Relaxed structures from a DFT study of Ge on Si's site next to interstitial Na in Si (Fd-3m)

They can include metastable forms, forms that only their symmetry keeps from distorting, and reference structures, such as a clean host or a free molecule. Many lattices were held, and may come from another functional. Learned potentials proposed many of the starting structures, and made any amorphous part.

A supercell with the defect (1 Ge, 1 Na and 215 Si atoms, charge +1), relaxed in r2SCAN:
217
Lattice="16.3327 0 0 0 0 16.3327 0 -16.3327 0" pbc="T T T"
Si 6.125 -15.651 0.681
Si 11.567 -15.651 0.684
Si 0.682 -15.648 0.684
Si 3.404 -12.93 0.681
Si 8.846 -12.93 0.681
Si 14.291 -12.926 0.685
Si 0.68 -10.213 0.686
Si 6.125 -10.209 0.681
Si 11.567 -10.209 0.681
Si 3.404 -7.488 0.684
Si 8.845 -7.488 0.681
Si 14.289 -7.491 0.684
Si 0.682 -4.765 0.685
Si 6.128 -4.764 0.685
Si 11.564 -4.766 0.684
Si 3.407 -2.04 0.684
Si 8.842 -2.042 0.686
Si 14.29 -2.041 0.685
Si 4.766 -14.289 2.04
Si 10.207 -14.29 2.042
Si 15.653 -14.287 2.04
Si 2.044 -11.569 2.041
Si 7.486 -11.569 2.041
Si 12.928 -11.571 2.04
Si 4.765 -8.848 2.042
Si 10.206 -8.849 2.04
Si 15.652 -8.85 2.042
Si 2.044 -6.127 2.042
Si 7.484 -6.127 2.04
Si 12.928 -6.127 2.041
Si 4.768 -3.402 2.04
Si 10.205 -3.402 2.041
Si 15.653 -3.402 2.041
Si 2.044 -0.678 2.04
Si 7.486 -0.678 2.041
Si 12.928 -0.678 2.042
Si 3.404 -15.65 3.399
Si 8.847 -15.652 3.403
Si 14.289 -15.646 3.397
Si 0.68 -12.925 3.398
Si 6.125 -12.93 3.402
Si 11.567 -12.931 3.402
Si 3.403 -10.208 3.403
Si 8.846 -10.209 3.402
Si 14.291 -10.217 3.394
Si 0.682 -7.49 3.4
Si 6.124 -7.488 3.402
Si 11.566 -7.489 3.399
Si 3.409 -4.766 3.397
Si 8.838 -4.764 3.394
Si 14.29 -4.765 3.398
Si 0.682 -2.04 3.398
Si 6.13 -2.042 3.398
Si 11.565 -2.041 3.4
Si 12.925 -8.865 4.745
Si 10.189 -6.13 4.745
Si 2.052 -3.401 4.748
Si 15.654 -0.67 4.748
Si 2.047 -14.278 4.75
Si 7.487 -14.29 4.761
Si 12.929 -14.29 4.762
Si 4.765 -11.568 4.761
Si 10.206 -11.571 4.761
Si 15.653 -11.569 4.76
Si 2.043 -8.847 4.763
Si 7.484 -8.849 4.761
Si 4.765 -6.125 4.762
Si 15.651 -6.128 4.754
Si 7.486 -3.402 4.76
Si 12.927 -3.404 4.754
Si 4.777 -0.675 4.75
Si 10.207 -0.68 4.763
Si 6.128 -15.65 6.123
Si 11.567 -15.65 6.123
Si 0.676 -15.629 6.101
Si 3.404 -12.927 6.123
Si 8.846 -12.93 6.123
Si 14.289 -12.927 6.12
Si 0.682 -10.211 6.121
Si 6.124 -10.209 6.124
Si 11.566 -10.213 6.123
Si 3.405 -7.488 6.123
Si 8.842 -7.489 6.123
Si 14.295 -7.517 6.094
Si 0.698 -4.773 6.1
Si 6.128 -4.766 6.12
Si 11.538 -4.76 6.095
Si 3.426 -2.047 6.101
Si 8.844 -2.04 6.121
Si 14.282 -2.024 6.1
Si 12.839 -6.216 7.395
Si 15.675 -3.379 7.411
Si 2.111 -0.611 7.42
Si 4.777 -14.277 7.48
Si 10.207 -14.29 7.485
Si 15.654 -14.281 7.481
Si 2.044 -11.568 7.484
Si 7.484 -11.57 7.483
Si 12.928 -11.57 7.484
Si 10.19 -8.865 7.48
Si 15.651 -8.856 7.483
Si 4.765 -8.848 7.485
Si 2.045 -6.127 7.484
Si 7.485 -6.127 7.484
Si 4.774 -3.401 7.481
Si 10.199 -3.404 7.482
Si 7.487 -0.678 7.484
Si 12.928 -0.678 7.484
Si 8.841 -15.646 8.845
Si 14.28 -15.632 8.836
Si 0.682 -12.926 8.846
Si 6.129 -12.926 8.847
Si 11.564 -12.927 8.846
Si 3.409 -10.214 8.845
Si 8.838 -10.217 8.848
Si 14.29 -10.213 8.846
Si 0.698 -7.511 8.838
Si 6.128 -7.491 8.845
Ge 14.197 -4.858 8.753
Si 3.423 -4.775 8.836
Si 8.842 -4.765 8.846
Si 6.129 -2.04 8.846
Si 11.544 -2.024 8.838
Si 0.773 -1.95 8.763
Si 3.428 -15.627 8.852
Si 11.538 -7.517 8.853
Si 2.047 -14.281 10.206
Si 7.485 -14.287 10.208
Si 12.926 -14.281 10.209
Si 4.768 -11.57 10.208
Si 10.205 -11.569 10.208
Si 15.653 -11.569 10.208
Si 2.052 -8.862 10.209
Si 12.927 -8.857 10.206
Si 7.486 -8.85 10.208
Si 15.673 -6.199 10.23
Si 4.774 -6.129 10.209
Si 10.198 -6.128 10.206
Si 2.098 -3.402 10.208
Si 7.486 -3.402 10.208
Si 12.855 -3.382 10.23
Na 15.647 -3.408 10.201
Si 4.774 -0.675 10.206
Si 10.193 -0.671 10.209
Si 15.653 -0.624 10.208
Si 0.692 -15.632 11.581
Si 6.128 -15.648 11.571
Si 11.546 -15.63 11.564
Si 3.407 -12.927 11.571
Si 8.842 -12.926 11.57
Si 14.29 -12.926 11.571
Si 0.682 -10.213 11.571
Si 6.129 -10.213 11.57
Si 11.564 -10.212 11.571
Si 3.425 -7.509 11.564
Si 8.843 -7.49 11.571
Si 14.28 -7.512 11.588
Si 6.129 -4.765 11.571
Si 11.543 -4.775 11.588
Si 3.423 -2.03 11.581
Si 8.842 -2.04 11.571
Si 0.77 -4.846 11.659
Si 14.208 -1.952 11.659
Si 4.765 -14.29 12.931
Si 10.196 -14.279 12.935
Si 15.651 -14.281 12.935
Si 2.044 -11.57 12.932
Si 7.486 -11.569 12.932
Si 12.928 -11.569 12.932
Si 4.776 -8.859 12.934
Si 15.653 -8.863 12.94
Si 10.207 -8.848 12.931
Si 7.486 -6.127 12.932
Si 12.927 -6.128 12.934
Si 4.774 -3.404 12.935
Si 10.192 -3.402 12.94
Si 2.045 -0.678 12.933
Si 7.485 -0.678 12.932
Si 2.109 -6.189 12.998
Si 15.652 -3.403 12.987
Si 12.866 -0.613 12.998
Si 8.844 -15.651 14.293
Si 3.405 -15.65 14.294
Si 14.296 -15.628 14.316
Si 0.682 -12.927 14.296
Si 6.125 -12.93 14.293
Si 11.566 -12.928 14.293
Si 3.404 -10.211 14.293
Si 8.846 -10.209 14.293
Si 14.288 -10.215 14.299
Si 0.674 -7.509 14.314
Si 6.127 -7.489 14.293
Si 11.566 -7.489 14.295
Si 3.427 -4.759 14.316
Si 8.84 -4.766 14.299
Si 14.279 -4.776 14.312
Si 0.692 -2.03 14.311
Si 6.128 -2.04 14.296
Si 11.546 -2.048 14.315
Si 2.043 -14.29 15.653
Si 7.485 -14.29 15.653
Si 12.925 -14.278 15.665
Si 4.765 -11.57 15.653
Si 10.206 -11.568 15.653
Si 15.653 -11.57 15.656
Si 2.047 -8.859 15.664
Si 7.487 -8.849 15.653
Si 12.929 -8.849 15.654
Si 4.776 -6.129 15.665
Si 10.206 -6.126 15.654
Si 15.653 -6.13 15.663
Si 2.047 -3.404 15.662
Si 7.485 -3.402 15.656
Si 12.925 -3.402 15.663
Si 4.765 -0.679 15.653
Si 10.196 -0.676 15.664
Si 15.651 -0.676 15.662
